Relaxed structures: amorphous Al67Li20Ti13 oxide

A learned potential made each cell by melting and quenching, and DFT then relaxed it at 0 K.

A cell of the glass, with its volume free (Al28Li8O58Ti6), relaxed in r2SCAN+rVV10:
100
Lattice="10.3017 0 0 0 10.3017 0 0 0 10.3017" pbc="T T T"
O 2.096 0.204 0.118
O 0.716 2.365 0.08
O 9.571 4.954 0.146
O 1.893 5.085 0.162
Li 6.236 3.154 0.355
Al 8.075 6.039 0.534
Li 4.233 10.234 0.549
O 6.597 7.213 0.802
O 4.545 4.124 0.871
Al 0.561 6.035 0.907
O 7.828 10.035 0.873
O 8.347 2.495 1.021
Al 5.45 5.66 1.243
O 7.027 4.758 1.348
Al 1.493 1.273 1.352
O 2.895 8.17 1.503
Al 6.971 8.696 1.746
Al 8.685 0.94 1.808
O 9.125 6.721 1.784
O 5.318 9.321 1.941
O 0.053 0.848 2.217
O 2.854 1.902 2.199
Al 4.189 3.032 2.2
O 5.868 2.438 2.318
Al 7.456 3.223 2.5
O 0.811 5.406 2.569
Ti 4.142 8.031 2.736
O 4.818 6.26 2.79
Li 5.791 0.645 3.045
Al 9.494 5.616 3.178
Li 9.633 8.16 3.158
O 7.839 8.692 3.237
O 8.135 1.403 3.417
O 3.709 4.039 3.525
O 8.458 4.203 3.616
Li 2.169 5.269 3.801
Li 2.316 2.731 3.951
O 0.409 9.449 4.064
O 3.036 8.47 4.167
Ti 9.883 0.723 4.314
Al 4.974 5.074 4.3
O 5.506 8.291 4.403
O 9.343 6.727 4.505
O 4.968 0.635 4.733
O 6.625 5.844 4.735
Ti 7.23 7.627 4.691
O 5.916 3.575 4.913
O 0.848 1.853 4.999
Al 1.593 8.818 5.157
Al 4.295 9.35 5.205
Li 7.43 1.148 5.298
Al 7.603 4.345 5.288
Al 4.97 2.203 5.512
O 1.18 4.891 5.511
O 3.915 5.607 5.602
O 9.023 0.253 5.831
O 3.321 2.739 5.879
Al 10.294 6.17 5.995
O 2.556 10.118 5.956
O 8.092 2.809 6.099
Li 10.145 3.296 6.163
O 0.868 7.718 6.259
O 7.513 8.189 6.306
Al 1.987 1.496 6.375
Al 2.584 4.405 6.502
O 8.701 5.232 6.479
O 4.126 8.359 6.719
O 5.825 1.672 7.006
Al 4.382 6.585 6.991
O 1.575 3.066 7.484
Al 9.399 10.3 7.524
O 0.666 0.836 7.719
Al 7.523 2.53 7.728
Al 3.256 9.427 7.827
O 3.28 5.408 7.898
O 0.25 6.003 7.891
O 3.3 0.917 7.988
O 5.805 6.8 7.975
Al 7.535 7.721 7.991
Al 9.076 5.156 8.244
O 9.248 8.658 8.172
Al 0.466 7.692 8.323
O 8.117 0.924 8.433
O 1.795 8.78 8.438
Ti 4.903 2.065 8.603
O 8.902 3.417 8.572
O 6.221 3.342 8.752
Ti 1.793 1.831 8.902
O 6.653 8.854 9.049
O 8.075 6.363 9.06
O 3.369 2.925 9.327
O 3.996 8.858 9.443
Al 5.346 7.689 9.492
Al 7.089 0.106 9.595
Ti 3.391 4.839 9.731
O 5.609 1.02 9.905
Al 9.506 3.241 10.212
O 4.456 6.338 10.226
O 0.784 7.52 10.224
Al 2.214 8.674 10.215

A cell of the glass, with its volume free (Al29Li9O58Ti5), relaxed in r2SCAN+rVV10:
101
Lattice="10.3685 0 0 0 10.3685 0 0 0 10.3685" pbc="T T T"
O 9.134 0.946 0.075
O 1.898 1.504 0.305
O 6.675 2.207 0.275
O 3.144 9.338 0.386
Al 8.468 2.579 0.481
O 10.261 2.992 0.464
O 4.414 7.04 0.589
Al 3.258 2.598 0.654
O 6.155 4.927 0.657
O 1.738 6.367 0.68
Al 4.897 8.836 0.722
Ti 0.927 4.483 0.819
Al 9.286 9.716 0.788
Li 10.25 7.131 1.429
Al 6.215 3.341 1.552
O 0.411 9.42 1.626
Al 3.086 6.722 1.678
O 10.05 5.134 1.827
Al 5.645 6.262 1.778
Al 2.113 9.562 1.817
O 5.112 10.292 1.829
O 4.556 2.869 1.965
O 7.934 3.436 2.012
O 6.057 8.029 2.026
Li 1.01 1.942 2.115
O 2.097 3.601 2.053
O 8.225 9.749 2.248
O 4.064 5.524 2.547
O 2.576 0.635 2.645
O 8.637 6.843 2.653
Al 8.487 5.004 2.788
O 2.706 8.084 2.751
Ti 6.548 9.739 2.905
Al 4.27 0.968 3.184
Al 3.444 3.901 3.158
O 6.557 5.376 3.158
Li 10.024 10.306 3.296
O 6.122 1.151 3.701
O 0.007 1.697 3.658
Ti 8.673 7.909 4.067
Li 1.77 1.384 4.231
O 3.519 2.389 4.155
O 9.028 4.382 4.342
Al 3.429 8.384 4.342
O 10.257 8.715 4.309
O 4.187 9.958 4.409
O 7.022 8.819 4.526
O 4.734 7.253 4.63
Ti 5.456 5.413 4.673
Al 9.499 2.679 4.75
O 3.66 4.71 4.878
O 5.841 3.602 5.249
Al 6.487 1.907 5.285
O 8.718 6.785 5.469
O 8.198 1.781 5.591
Al 4.113 3.061 5.688
Al 9.913 5.263 5.658
O 0.914 6.367 5.73
O 2.399 8.66 5.746
O 0.37 3.538 5.849
Al 6.008 7.982 5.767
Al 0.676 8.139 5.831
O 2.051 1.153 6.112
O 6.316 6.182 6.097
O 4.911 1.498 6.209
Li 2.551 5.605 6.207
Ti 3.569 0.094 6.294
Li 8.65 10.346 6.654
O 4.939 8.943 6.761
Al 1.408 2.58 6.884
O 10.033 8.997 6.985
O 3.01 3.424 7.123
Al 7.788 6.514 7.12
O 9.037 5.163 7.243
O 7.281 8.306 7.191
Li 3.077 8.225 7.6
Al 6.118 9.428 8.028
O 3.362 10.155 8.036
O 6.602 0.71 8.16
O 0.293 2.566 8.266
O 3.427 5.932 8.277
Al 9.733 4.127 8.488
Al 3.771 4.21 8.543
O 1.491 7.754 8.531
O 5.475 3.62 8.612
Al 0.175 8.872 8.64
O 6.984 6.193 8.714
O 0.954 0.01 9.093
Li 5.083 6.918 9.115
Al 5.757 1.834 9.169
Al 1.919 6.273 9.234
O 0.594 5.091 9.265
O 8.29 3.741 9.424
Al 6.766 4.625 9.373
Al 2.751 0.27 9.593
Li 7.557 7.805 9.581
O 5.826 8.759 9.599
Al 0.359 1.541 9.765
O 4.15 1.528 9.817
O 9.272 8.514 9.877
O 2.935 4.016 10.045

A cell of the glass, with its volume free (Al28Li8O58Ti6), relaxed in r2SCAN+rVV10:
100
Lattice="10.2731 0 0 0 10.2731 0 0 0 10.2731" pbc="T T T"
O 6.433 0.438 0.025
Al 10.26 7.832 0.023
Al 7.523 9.337 0.085
O 1.984 0.751 0.234
Ti 5.708 3.834 0.169
Al 8.675 2.991 0.416
O 1.199 6.273 0.442
O 9.782 1.738 0.789
O 4.62 2.208 0.936
O 4.263 7.532 0.915
O 7.052 2.773 1.035
O 9.403 4.334 1.199
O 2.504 3.366 1.435
O 6.961 8.232 1.405
Al 6.118 1.275 1.649
Li 3.034 0.224 1.712
O 9.775 7.594 1.737
Li 0.714 3.208 1.793
O 5.076 4.597 1.937
Al 5.245 8.428 2.024
Al 0.906 6.546 2.209
O 7.635 0.485 2.33
O 4.963 10.124 2.322
Li 9.31 1.358 2.489
Al 3.984 3.168 2.48
Al 8.224 7.546 2.482
O 7.678 5.905 2.742
O 2.055 7.72 2.703
Al 9.004 4.694 2.861
Al 5.94 5.65 3.062
O 3.006 1.372 3.218
O 5.503 2.197 3.346
O 0.245 5.408 3.331
O 5.442 7.341 3.423
O 0.461 2.389 3.588
O 8.327 3.339 3.848
Al 7.626 10.086 3.89
Al 4.531 0.594 4.047
O 3.189 3.825 4.04
O 8.373 8.488 3.986
Al 2.27 8.208 4.317
Al 6.605 3.215 4.382
Ti 2.099 2.275 4.498
O 3.727 9.241 4.535
O 5.955 4.817 4.557
O 6.135 10.238 4.81
O 8.469 0.855 5.031
Al 9.576 2.24 4.976
Al 4.706 7.826 4.986
O 0.858 8.903 5.033
O 3.198 6.796 5.059
Al 3.085 5.046 5.345
Al 9.546 8.182 5.343
O 3.807 1.553 5.554
O 9.441 6.485 5.666
O 0.842 1.464 5.825
O 1.502 4.44 5.902
O 6.58 2.554 6.018
Al 6.978 0.777 6.204
Ti 10.11 4.984 6.343
Li 6.153 5.725 6.263
O 9.239 3.283 6.396
O 5.631 7.717 6.405
Al 0.681 10.09 6.636
O 4.222 4.733 6.657
Li 4.866 3.009 6.816
O 9.403 9.167 6.766
Al 3.754 0.567 6.966
O 2.41 9.728 7.077
O 5.479 0.105 7.357
O 7.51 5.01 7.405
Al 7.659 3.08 7.52
O 7.729 1.191 7.768
Li 0.538 2.443 7.763
Al 5.37 8.404 8.014
O 10.217 5.256 8.128
Li 8.518 8.354 8.104
Al 4.003 5.328 8.242
O 0.632 0.588 8.366
O 3.449 1.408 8.5
O 6.061 2.875 8.647
O 2.466 6.096 8.56
Al 6.203 1.115 8.723
O 4.807 6.794 8.735
Al 2.349 10.131 8.904
O 8.658 3.43 9.017
Ti 8.326 5.346 8.959
O 6.843 8.527 8.951
O 3.896 9.052 8.999
O 1.469 3.413 9.268
Al 1.216 5.142 9.344
O 9.006 6.992 9.381
O 4.051 4.147 9.546
O 1.519 8.598 9.68
Ti 3.156 7.509 9.76
Al 0.186 0.536 10.058
Ti 2.869 2.583 10.102
O 6.807 5.247 10.101
Li 6.092 6.991 10.108
O 9.296 9.45 10.204

A cell of the glass, with its volume free (Al29Li9O58Ti5), relaxed in r2SCAN+rVV10:
101
Lattice="10.3038 0 0 0 10.3038 0 0 0 10.3038" pbc="T T T"
O 5.407 1.928 0.039
O 8.137 1.318 0.11
Ti 9.786 2.224 0.192
Ti 7.166 4.554 0.4
O 8.164 6.071 0.606
Al 9.985 5.387 0.732
O 2.452 7.551 0.673
O 9.085 3.846 0.822
Al 8.764 7.714 0.774
Al 3.694 8.88 0.81
O 9.936 9.172 0.805
Li 4.538 6.243 1.145
O 1.361 4.879 1.196
Li 1.214 10.222 1.344
Li 7.453 0.249 1.444
O 0.626 1.764 1.408
O 3.232 3.329 1.359
O 5.072 8.038 1.409
Al 4.942 2.875 1.486
O 3.312 10.283 1.811
O 6.308 3.95 1.859
O 10.16 6.845 1.962
O 7.857 8.432 2.072
Al 1.809 6.688 2.19
Li 2.339 1.764 2.352
O 3.477 5.652 2.602
Al 2.243 4.282 2.722
Al 6.222 8.319 2.666
Al 9.417 9.322 2.783
O 8.584 0.533 2.876
O 4.787 2.083 3.058
O 0.746 9.94 3.137
O 6.066 10.021 3.148
Al 4.416 0.375 3.171
Li 10.151 1.594 3.211
Li 6.508 5.237 3.261
O 2.618 7.855 3.478
O 1.183 5.576 3.608
O 1.931 2.95 3.805
Al 9.882 6.386 3.898
Al 3.97 6.736 3.917
O 5.699 7.13 3.865
O 7.221 2.576 3.961
O 8.403 5.411 4.019
Al 7.368 0.803 4.1
Al 2.053 9.415 4.109
O 9.313 8.176 4.186
O 3.378 0.107 4.506
Al 5.522 2.675 4.634
Al 8.277 3.785 4.641
O 9.757 2.822 4.753
O 5.858 4.513 4.888
Li 6.966 6.354 5.24
O 5.951 1.024 5.407
Al 1.125 3.104 5.363
O 3.484 5.959 5.437
O 8.395 0.464 5.562
O 4.069 2.884 5.71
O 0.201 6.67 5.652
O 1.304 9.191 5.75
Al 10.037 8.366 5.776
Al 4.44 4.542 5.95
Li 3.957 1.017 6.051
Al 1.793 6.051 6.092
Al 9.113 1.946 6.395
O 8.097 3.586 6.425
O 1.479 4.404 6.492
O 0.589 1.982 6.739
Al 6.958 0.42 6.751
O 4.015 8.914 6.784
O 6.784 8.967 7.199
O 7.615 6.221 7.293
Ti 2.291 9.119 7.323
O 9.45 8.672 7.384
Al 7.088 4.563 7.493
O 5.261 4.768 7.496
O 2.135 7.106 7.515
O 2.679 0.592 7.732
O 8.066 1.365 7.797
Al 7.971 7.805 7.874
O 5.658 0.813 8.133
Li 0.286 4.738 8.079
Ti 5.146 8.947 8.158
Al 1.48 1.89 8.287
O 4.94 7.325 8.73
Al 4.568 5.627 8.851
O 7.252 3.624 9.013
O 1.344 8.788 9.014
O 0.239 0.833 9.145
Al 4.177 1.195 9.146
Al 6.962 1.812 9.181
O 2.99 2.502 9.164
Ti 9.95 9.439 9.246
O 0.706 3.298 9.307
O 2.898 5.37 9.349
Al 1.779 6.915 9.311
O 0.174 6.211 9.525
O 8.219 8.372 9.512
O 4.084 9.727 9.595
Al 2.281 3.862 10.181
O 5.551 5.264 10.208

A cell of the glass, with its volume free (Al28Li8O58Ti6), relaxed in r2SCAN+rVV10:
100
Lattice="10.192 0 0 0 10.192 0 0 0 10.192" pbc="T T T"
O 9.11 1.803 0.112
O 2.928 3.228 0.067
Al 6.154 6.307 0.225
Al 2.739 6.645 0.209
O 1.683 0.753 0.302
O 6.521 4.36 0.41
Al 9.786 6.441 0.469
O 8.04 6.873 0.538
O 6.011 8.222 0.554
O 4.262 0.294 0.772
Ti 1.372 9.15 0.808
Al 3.34 1.823 0.977
O 9.994 4.777 1.034
O 2.924 8.197 1.033
Al 7.828 8.648 0.996
O 9.509 9.415 1.271
Li 1.576 3.767 1.372
O 7.122 0.079 1.472
O 4.88 2.475 1.843
O 2.549 5.659 1.784
Ti 8.621 1.27 1.867
Al 6.224 3.697 2.041
O 0.3 7.288 2.043
Li 4.513 8.632 1.961
O 5.597 6.346 2.058
O 7.396 2.431 2.357
O 2.447 2.244 2.542
Al 9.377 4.407 2.621
O 1.406 9.652 2.634
Li 5.965 0.997 2.657
Al 4.091 5.682 2.738
O 9.902 2.759 2.826
O 7.686 4.893 2.925
O 8.047 8.027 2.943
Al 7.06 6.563 3.042
Al 1.486 6.487 3.145
Ti 9.819 8.784 3.283
Al 2.309 0.684 3.443
O 4.963 4.258 3.359
O 9.211 0.519 3.548
Al 3.992 2.676 3.499
O 4.03 0.83 3.736
O 0.251 5.285 3.799
O 4.632 8.541 3.886
O 3.133 6.3 4.103
O 0.939 7.792 4.34
Al 10.146 2.039 4.411
O 6.501 0.574 4.454
Li 6.389 4.631 4.569
O 6.425 6.503 4.679
O 1.382 1.008 4.894
Al 4.995 10.041 4.908
Al 8.046 0.471 5.156
O 3.477 3.063 5.2
Ti 4.78 7.339 5.261
Li 7.544 7.914 5.293
O 9.09 9.149 5.276
O 8.693 2.122 5.47
O 0.762 3.288 5.495
Al 0.245 4.921 5.53
Li 3.109 4.944 5.557
Al 1.683 7.587 5.894
Al 2.147 2.229 6.012
O 5.865 8.642 6.093
O 6.398 3.74 6.163
O 4.183 0.573 6.347
O 8.837 4.997 6.345
O 3.251 8.204 6.27
O 1.421 5.864 6.416
O 4.453 5.854 6.422
Li 4.867 2.35 6.464
Al 8.053 3.36 6.518
O 7.755 0.196 7.004
Al 9.419 9.112 7.054
Al 5.618 4.93 7.21
O 0.572 7.982 7.212
O 8.11 7.813 7.32
Al 3.752 9.471 7.445
Al 6.761 9.008 7.63
O 1.994 2.092 7.708
Al 8.315 6.118 7.729
O 10 0.285 8.151
Al 0.984 6.513 8.217
O 8.02 3.025 8.257
O 4.943 3.722 8.343
O 6.724 5.733 8.336
O 5.217 9.262 8.46
O 2.434 9.529 8.523
Al 1.494 0.769 8.681
O 9.645 5.774 8.793
Ti 8.323 0.995 8.877
O 2.286 5.575 8.945
Al 6.462 3.243 9.232
Al 3.607 4.448 9.291
O 7.703 9.463 9.311
O 6.409 1.502 9.417
Li 9.469 3.782 9.648
O 0.97 7.412 9.882
O 4.409 5.94 9.995
Ti 5.733 10.008 10.147

A cell of the glass, with its volume free (Al29Li9O58Ti5), relaxed in r2SCAN+rVV10:
101
Lattice="10.3078 0 0 0 10.3078 0 0 0 10.3078" pbc="T T T"
Ti 2.257 1.768 0.201
O 2.125 8.9 0.164
Li 8.264 3.994 0.305
Al 1.03 4.215 0.305
Al 2.478 7.057 0.282
Al 0.317 9.284 0.3
O 6.93 5.488 0.632
O 0.736 0.782 0.814
O 3.573 0.978 0.983
Al 5.494 4.489 1.008
O 9.877 4.845 0.959
O 5.898 2.815 1.229
O 3.916 7.561 1.174
O 6.894 0.21 1.293
O 2.076 3.237 1.318
Al 10.122 6.53 1.406
Al 7.219 7.035 1.417
Al 3.583 9.435 1.41
O 8.568 2.433 1.713
O 1.511 6.567 1.867
O 10.119 9.163 2.001
Ti 7.036 1.812 2.257
O 4.543 5.063 2.313
O 8.697 6.966 2.357
Al 0.749 0.208 2.579
Li 9.369 3.967 2.644
Al 4.509 6.767 2.579
O 2.376 9.9 2.745
O 6.16 7.48 2.778
O 4.75 9.7 2.782
Li 3.153 3.64 2.978
Li 8.911 8.862 3.279
O 7.739 4.766 3.604
Al 1.627 6.273 3.66
O 3.336 7.257 3.728
O 7.582 10.243 3.67
O 0.006 5.444 3.847
Al 3.579 0.314 3.858
Ti 6.183 9.214 3.858
O 6.445 2.46 4.028
Al 8.736 6.17 4.027
O 0.401 0.974 4.104
O 3.508 2.051 4.05
O 2.436 4.9 4.483
O 1.149 7.657 4.836
O 5.206 0.308 4.897
O 8.677 7.733 4.941
Li 7.829 1.264 5.083
Al 4.916 2.238 5.051
Ti 6.927 4.097 5.088
Al 2.809 8.127 5.119
Li 0.794 4.199 5.183
O 5.057 4.149 5.429
O 2.682 9.878 5.363
Al 1.138 0.517 5.606
O 6.097 8.428 5.612
Al 3.585 5.14 5.753
Al 10.131 8.018 5.942
O 7.911 5.684 6.017
O 7.611 2.946 6.228
O 3.622 6.943 6.186
Al 7.265 7.371 6.419
O 10.262 9.742 6.43
Al 5.618 10.231 6.584
O 1.548 1.877 6.74
O 7.321 0.451 6.783
O 4.663 1.646 6.797
O 10.178 4.097 6.886
O 0.072 6.835 7.199
O 3.008 4.689 7.317
Al 9.243 5.475 7.284
O 8.207 8.389 7.53
Al 4.537 7.427 7.598
O 4.647 9.204 7.649
Al 8.887 10.121 7.598
Al 3.127 1.735 7.663
Al 0.246 2.665 7.748
O 6.054 6.572 7.709
Li 1.794 6.268 7.824
Al 7.437 2.153 7.87
O 9.187 1.584 8.006
O 2.549 0.44 8.688
O 8.398 6.016 8.741
O 7.278 3.664 8.786
O 3.219 7.462 8.799
Al 3.44 4.477 8.958
Al 6.7 5.335 8.987
Al 3.379 9.271 9.044
O 6.587 1.011 9.066
O 3.423 2.731 9.127
Al 8.823 7.754 9.129
O 9.397 9.61 9.295
O 0.696 2.959 9.411
O 4.971 4.917 9.634
O 2.151 5.386 9.851
Li 5.052 1.855 10.123
Ti 6.528 9.816 10.064
O 10.235 7.47 10.223
O 4.749 9.491 10.202
Li 9.519 1.588 10.277
O 7.399 8.068 10.289
